Relaxed point defects in Zn2TeSe (R3m)

Each is one defect in a periodic cell, named by the atoms that it adds and removes. Nearby atoms may have rearranged, and its site needn't be the most stable one. Unless it was free, the lattice is the bulk crystal's, which may come from another functional.

Sn in place of one Se atom (Se24SnTe25Zn50, charge -1, atomic moments summing to 0.6 μB), relaxed in r2SCAN+rVV10:
100
Lattice="-10.3769 -5.9911 6.7703 0 11.9822 6.7703 -10.3769 5.9911 -6.7703" pbc="T T T"
Sn -10.395 5.976 -4.297
Zn -12.524 4.76 -3.666
Zn -8.251 4.761 -3.701
Zn -10.382 8.446 -3.705
Te -18.637 1.223 -0.987
Te -14.531 1.198 -0.96
Te -10.378 1.217 -0.959
Te -6.222 1.193 -0.959
Te -2.113 1.215 -0.959
Te -16.605 4.791 -0.959
Te -12.491 4.772 -0.968
Te -8.278 4.772 -0.985
Te -4.152 4.79 -0.963
Te -14.513 8.377 -0.958
Te -10.383 8.418 -0.99
Te -12.455 11.988 -0.959
Te -8.305 11.981 -0.963
Te -10.383 15.535 -0.956
Te -6.246 8.376 -0.949
Zn -16.59 -0.001 0.045
Zn -12.448 0.01 0.002
Zn -8.307 0.007 0
Zn -18.674 3.604 0.043
Zn -14.529 3.592 0.041
Zn -10.379 3.634 -0.015
Zn -6.237 3.597 0.024
Zn -2.086 3.606 0.045
Zn -16.592 7.188 0.003
Zn -12.419 7.167 -0.013
Zn -8.344 7.164 -0.018
Zn -4.163 7.185 0.003
Zn -14.524 10.774 0.001
Zn -10.381 10.772 0.024
Zn -6.235 10.774 0.003
Zn -8.297 14.36 0.046
Zn -4.163 -0.004 0.052
Zn -12.464 14.368 0.052
Se -12.426 0.007 2.444
Se -8.338 0.004 2.441
Se -10.377 3.6 2.437
Se -16.585 7.209 2.444
Se -12.448 7.189 2.439
Se -8.31 7.186 2.433
Se -4.18 7.21 2.443
Se -6.223 10.748 2.443
Se -14.544 10.756 2.443
Se -16.511 0.001 2.466
Se -4.257 0.002 2.467
Se -14.53 3.594 2.48
Se -6.236 3.597 2.464
Se -18.634 3.668 2.464
Se -2.134 3.675 2.463
Se -10.382 10.778 2.465
Se -12.503 14.296 2.468
Se -8.259 14.289 2.466
Zn -14.484 -1.2 3.172
Zn -10.383 -1.201 3.187
Zn -6.283 -1.198 3.177
Zn -16.609 2.392 3.192
Zn -12.446 2.403 3.182
Zn -8.31 2.401 3.175
Zn -4.157 2.395 3.185
Zn -18.655 6.025 3.171
Zn -14.52 5.994 3.182
Zn -10.378 5.991 3.16
Zn -6.241 5.991 3.174
Zn -2.119 6.02 3.18
Zn -16.607 9.582 3.187
Zn -12.455 9.578 3.178
Zn -8.31 9.575 3.174
Zn -4.156 9.583 3.182
Zn -14.555 13.138 3.173
Zn -6.221 13.127 3.18
Zn -10.382 13.18 3.184
Te -10.382 -1.212 5.818
Te -12.455 2.392 5.814
Te -8.303 2.39 5.81
Te -14.534 5.991 5.815
Te -10.381 5.989 5.801
Te -6.226 5.989 5.809
Te -16.618 9.589 5.819
Te -12.46 9.589 5.811
Te -8.304 9.587 5.809
Te -4.139 9.594 5.81
Zn -10.379 1.188 6.776
Zn -12.455 4.791 6.779
Zn -8.305 4.788 6.773
Zn -14.538 8.39 6.776
Zn -10.382 8.386 6.773
Zn -6.219 8.391 6.765
Se -10.387 1.189 9.213
Se -12.454 4.792 9.222
Se -8.312 4.785 9.215
Se -14.54 8.382 9.213
Se -10.388 8.383 9.215
Se -6.234 8.387 9.199
Zn -8.298 7.191 9.918
Zn -10.385 3.572 9.953
Zn -12.476 7.194 9.952
Zn -10.361 6.001 13.371

Si in place of one Te atom (Se12SiTe11Zn24, charge +2), relaxed in r2SCAN+rVV10:
48
Lattice="-8.3015 2.3964 -6.7703 -2.0754 -8.3875 -6.7703 -10.3769 1.1982 6.7703" pbc="T T T"
Zn -10.175 -5.893 -13.248
Se -10.342 -5.984 -10.905
Zn -10.407 -3.555 -10.295
Te -3.887 -7.172 -7.841
Te -14.653 -3.529 -7.836
Te -6.291 -3.638 -7.694
Te -10.373 -3.533 -7.709
Te -8.156 0.189 -7.663
Zn -12.532 -4.768 -7.023
Zn -4.199 -4.773 -6.778
Zn -10.269 -1.123 -6.757
Zn -8.398 -4.867 -6.738
Zn -6.224 -1.251 -6.715
Zn -16.192 -5.121 -6.607
Se -12.615 -4.743 -4.609
Se -16.654 -4.792 -4.298
Se -8.432 -4.829 -4.298
Se -4.167 -4.816 -4.348
Se -6.255 -1.259 -4.282
Se -14.553 -1.151 -4.327
Se -10.372 -1.214 -4.335
Se -12.394 2.392 -4.302
Se -18.672 -1.148 -4.126
Zn -12.499 -2.411 -3.812
Zn -14.533 -6.009 -3.745
Zn -6.303 -5.977 -3.697
Zn -8.343 -2.463 -3.586
Zn -4.162 -2.434 -3.628
Zn -10.375 1.132 -3.569
Zn -14.508 1.249 -3.6
Zn -10.643 -5.816 -3.529
Zn -16.571 -2.38 -3.543
Zn -6.216 1.102 -3.542
Si -11.444 -5.273 -1.26
Te -12.379 -2.662 -1.132
Te -4.089 -2.419 -0.987
Te -14.431 1.005 -0.959
Te -10.269 1.137 -0.962
Te -8.382 -2.511 -0.91
Te -6.105 1.109 -0.915
Zn -6.212 -3.558 0.017
Zn -12.271 -0.111 0.031
Zn -8.23 -0.083 0.108
Zn -4.045 -0.09 0.062
Zn -10.283 -3.851 0.319
Se -12.427 -0.063 2.441
Se -8.27 0.122 2.546
Zn -10.302 -1.101 3.235

Si in place of one Te atom (Se25SiTe24Zn50, charge -2), relaxed in r2SCAN+rVV10:
100
Lattice="-10.3769 -5.9911 6.7703 0 11.9822 6.7703 -10.3769 5.9911 -6.7703" pbc="T T T"
Se -10.378 5.992 -4.325
Zn -12.458 4.791 -3.584
Zn -8.298 4.791 -3.583
Zn -10.378 8.393 -3.583
Te -18.679 1.202 -0.968
Te -14.527 1.204 -0.961
Te -10.377 1.197 -0.963
Te -6.225 1.204 -0.962
Te -2.07 1.204 -0.97
Te -16.6 4.793 -0.961
Te -12.446 4.797 -0.959
Te -8.307 4.799 -0.959
Te -4.156 4.794 -0.964
Te -14.526 8.388 -0.962
Te -10.376 8.381 -0.958
Te -6.23 8.386 -0.963
Te -12.444 11.983 -0.965
Te -8.307 11.981 -0.964
Te -10.372 15.584 -0.97
Zn -16.605 -0.003 0.002
Zn -14.527 3.596 0.012
Zn -10.376 3.585 0.038
Zn -6.228 3.597 0.013
Zn -12.459 7.193 0.041
Zn -8.294 7.193 0.045
Zn -10.376 10.779 0.014
Se -16.599 0.001 2.447
Se -12.451 -0.002 2.445
Se -8.303 0 2.444
Se -4.155 0.004 2.443
Se -18.678 3.602 2.447
Se -14.519 3.602 2.447
Se -10.38 3.6 2.448
Se -6.24 3.606 2.448
Se -2.078 3.602 2.445
Se -16.606 7.196 2.444
Se -4.15 7.197 2.442
Se -14.53 10.786 2.447
Se -6.222 10.785 2.445
Se -12.452 14.376 2.443
Se -8.299 14.376 2.446
Se -12.451 7.187 2.452
Se -8.307 7.187 2.454
Se -10.376 10.769 2.45
Zn -14.513 -1.211 3.173
Zn -10.377 -1.22 3.181
Zn -6.24 -1.208 3.175
Zn -16.588 2.407 3.183
Zn -12.423 2.399 3.202
Zn -8.336 2.4 3.204
Zn -4.172 2.411 3.181
Zn -18.684 6.014 3.17
Zn -14.513 6.018 3.201
Zn -6.246 6.023 3.2
Zn -2.073 6.014 3.169
Zn -16.624 9.601 3.181
Zn -12.467 9.556 3.205
Zn -8.285 9.554 3.202
Zn -4.128 9.601 3.175
Zn -14.544 13.176 3.175
Zn -10.376 13.158 3.182
Zn -6.207 13.175 3.173
Zn -10.384 5.983 3.521
Te -10.378 -1.176 5.819
Te -12.467 2.445 5.82
Te -8.289 2.451 5.822
Te -14.505 5.961 5.821
Si -10.373 5.988 5.83
Te -6.242 5.964 5.818
Te -16.589 9.579 5.82
Te -12.404 9.571 5.821
Te -8.344 9.576 5.819
Te -4.165 9.58 5.817
Zn -10.377 1.253 6.745
Zn -12.207 4.944 6.697
Zn -8.533 4.951 6.696
Zn -10.37 8.097 6.702
Zn -14.484 8.364 6.748
Zn -10.376 -5.988 6.771
Zn -12.447 -2.391 6.771
Zn -8.308 -2.393 6.772
Zn -14.502 1.212 6.766
Zn -6.254 1.214 6.768
Zn -16.584 4.805 6.77
Zn -4.165 4.807 6.772
Zn -18.675 8.391 6.771
Zn -6.266 8.367 6.752
Zn -2.074 8.394 6.768
Zn -12.455 11.951 6.769
Zn -8.298 11.953 6.769
Zn -4.144 11.982 6.768
Se -10.378 1.219 9.206
Se -12.461 4.791 9.193
Se -8.29 4.79 9.195
Se -14.514 8.38 9.208
Se -10.377 8.402 9.199
Se -6.239 8.382 9.211
Zn -10.377 3.642 9.915
Zn -12.415 7.169 9.916
Zn -8.341 7.169 9.92

Si in place of one Te atom (Se25SiTe24Zn50), relaxed in r2SCAN+rVV10:
100
Lattice="-10.3769 -5.9911 6.7703 0 11.9822 6.7703 -10.3769 5.9911 -6.7703" pbc="T T T"
Se -10.377 5.986 -4.326
Zn -12.461 4.798 -3.587
Zn -8.292 4.799 -3.59
Zn -10.375 8.387 -3.635
Te -18.672 1.146 -0.969
Te -2.093 1.15 -0.963
Te -14.54 1.216 -0.952
Te -6.22 1.22 -0.961
Te -10.383 1.257 -0.96
Te -16.621 4.801 -0.952
Te -12.462 4.842 -0.961
Te -8.291 4.841 -0.965
Te -4.138 4.795 -0.956
Te -14.582 8.422 -0.977
Te -10.384 8.428 -1.004
Te -6.18 8.418 -0.976
Te -12.55 11.96 -0.943
Te -8.206 11.96 -0.942
Te -10.377 15.523 -0.89
Zn -12.447 0.043 0.01
Zn -8.316 0.044 0.004
Zn -18.667 3.539 0.002
Zn -2.088 3.543 0.001
Zn -14.528 3.616 0.012
Zn -6.227 3.617 0.01
Zn -10.376 3.651 0.014
Zn -16.616 7.192 0.05
Zn -4.144 7.181 0.042
Zn -12.472 7.254 -0.011
Zn -8.299 7.253 -0.018
Zn -10.378 10.811 -0.007
Zn -12.493 14.353 0.036
Zn -8.262 14.356 0.036
Zn -10.379 17.957 0.009
Se -16.588 -0.003 2.447
Se -8.315 0.017 2.449
Se -4.17 -0.007 2.448
Se -18.663 3.58 2.439
Se -10.382 3.63 2.442
Se -2.089 3.58 2.438
Se -12.446 7.234 2.413
Se -8.311 7.231 2.406
Se -14.587 10.808 2.438
Se -10.386 10.813 2.426
Se -6.179 10.811 2.427
Se -12.453 0.014 2.452
Se -14.502 3.613 2.454
Se -6.254 3.609 2.45
Se -16.586 7.167 2.489
Se -4.161 7.177 2.481
Se -12.477 14.38 2.468
Se -8.282 14.382 2.466
Zn -8.285 9.614 3.146
Zn -14.516 -1.2 3.185
Zn -10.384 -1.204 3.152
Zn -6.257 -1.2 3.18
Zn -16.569 2.401 3.162
Zn -12.419 2.412 3.186
Zn -8.342 2.414 3.185
Zn -4.184 2.394 3.157
Zn -18.67 5.967 3.195
Zn -14.464 6.012 3.2
Zn -6.28 6.016 3.187
Zn -2.081 5.969 3.193
Zn -16.623 9.566 3.19
Zn -12.485 9.614 3.163
Zn -4.137 9.581 3.184
Zn -14.574 13.201 3.189
Zn -10.379 13.194 3.183
Zn -6.188 13.199 3.182
Zn -10.374 6.018 3.335
Si -10.386 6.181 5.685
Te -10.377 -1.296 5.791
Te -12.416 2.369 5.836
Te -8.349 2.368 5.838
Te -14.174 5.948 5.841
Te -6.591 5.953 5.841
Te -16.559 9.542 5.822
Te -4.2 9.543 5.821
Te -12.422 9.637 5.801
Te -8.35 9.642 5.783
Zn -10.384 8.252 6.71
Zn -10.382 1.066 6.787
Zn -16.409 4.821 6.761
Zn -4.356 4.823 6.768
Zn -14.451 8.356 6.765
Zn -6.324 8.375 6.758
Zn -16.584 11.95 6.78
Zn -4.182 11.952 6.781
Zn -11.942 4.701 6.869
Zn -8.835 4.696 6.871
Se -10.374 1.158 9.239
Se -14.495 8.39 9.211
Se -10.379 8.398 9.181
Se -6.272 8.386 9.208
Se -12.406 4.775 9.264
Se -8.354 4.756 9.264
Zn -12.416 7.199 9.949
Zn -8.349 7.175 9.942
Zn -10.384 3.54 10.04

Si in place of one Te atom (Se25SiTe24Zn50, charge -1, atomic moments summing to 0.6 μB), relaxed in r2SCAN+rVV10:
100
Lattice="-10.3769 -5.9911 6.7703 0 11.9822 6.7703 -10.3769 5.9911 -6.7703" pbc="T T T"
Zn -10.383 5.983 -6.759
Se -10.378 5.993 -4.319
Zn -12.457 4.791 -3.587
Zn -8.297 4.8 -3.586
Zn -10.368 8.391 -3.588
Te -18.69 1.183 -0.976
Te -14.538 1.212 -0.962
Te -10.376 1.212 -0.966
Te -6.232 1.197 -0.961
Te -16.606 4.791 -0.967
Te -12.444 4.805 -0.963
Te -8.288 4.812 -0.964
Te -4.143 4.807 -0.956
Te -14.528 8.394 -0.966
Te -10.36 8.398 -0.966
Te -6.183 8.406 -0.974
Te -12.481 11.971 -0.953
Te -2.096 1.179 -0.949
Te -8.255 11.968 -0.949
Te -10.392 15.554 -0.938
Zn -12.458 0.026 0.013
Zn -18.68 3.583 0.003
Zn -14.523 3.605 0.012
Zn -10.365 3.602 0.005
Zn -6.219 3.596 0.012
Zn -2.082 3.579 0.012
Zn -16.591 7.181 0.017
Zn -12.444 7.204 0.011
Zn -8.263 7.217 -0.004
Zn -10.368 10.793 0.009
Zn -8.304 14.369 0.014
Se -16.604 0.014 2.44
Se -8.305 -0.021 2.425
Se -18.664 3.588 2.443
Se -14.496 3.617 2.446
Se -10.358 3.608 2.432
Se -6.227 3.587 2.446
Se -12.426 7.207 2.435
Se -8.275 7.205 2.415
Se -14.555 10.797 2.425
Se -10.38 10.796 2.441
Se -6.208 10.796 2.44
Se -12.455 0.015 2.452
Se -4.162 -0.012 2.451
Se -2.073 3.587 2.45
Se -16.59 7.182 2.457
Se -4.141 7.187 2.459
Se -12.472 14.375 2.455
Se -8.303 14.385 2.452
Zn -10.384 -1.225 3.143
Zn -16.632 9.595 3.142
Zn -14.526 -1.193 3.178
Zn -6.247 -1.227 3.165
Zn -16.56 2.419 3.164
Zn -12.401 2.42 3.191
Zn -8.33 2.375 3.167
Zn -4.162 2.391 3.178
Zn -18.67 5.987 3.186
Zn -14.474 6.026 3.199
Zn -6.239 6.003 3.197
Zn -2.066 5.989 3.187
Zn -12.474 9.584 3.178
Zn -8.291 9.571 3.187
Zn -4.147 9.586 3.184
Zn -14.566 13.182 3.172
Zn -10.386 13.174 3.18
Zn -6.216 13.188 3.18
Zn -10.329 6.011 3.41
Si -10.369 6.075 5.742
Te -10.386 -1.228 5.792
Te -12.42 2.435 5.828
Te -8.3 2.367 5.805
Te -6.388 5.94 5.824
Te -14.363 5.971 5.836
Te -16.61 9.572 5.792
Te -12.461 9.628 5.807
Te -8.371 9.56 5.808
Te -4.192 9.556 5.82
Zn -8.668 4.769 6.724
Zn -10.479 8.171 6.685
Zn -8.308 11.952 6.75
Zn -14.489 1.214 6.789
Zn -10.379 1.159 6.765
Zn -16.498 4.81 6.771
Zn -12.12 4.847 6.814
Zn -4.235 4.811 6.751
Zn -14.523 8.385 6.758
Zn -6.288 8.354 6.753
Zn -2.105 8.375 6.788
Zn -16.607 11.972 6.77
Zn -4.172 11.958 6.784
Se -10.369 1.182 9.221
Se -12.443 4.789 9.246
Se -8.341 4.772 9.189
Se -14.529 8.398 9.21
Se -10.407 8.389 9.175
Se -6.266 8.368 9.203
Zn -8.365 7.167 9.919
Zn -10.379 3.587 9.973
Zn -12.443 7.195 9.956
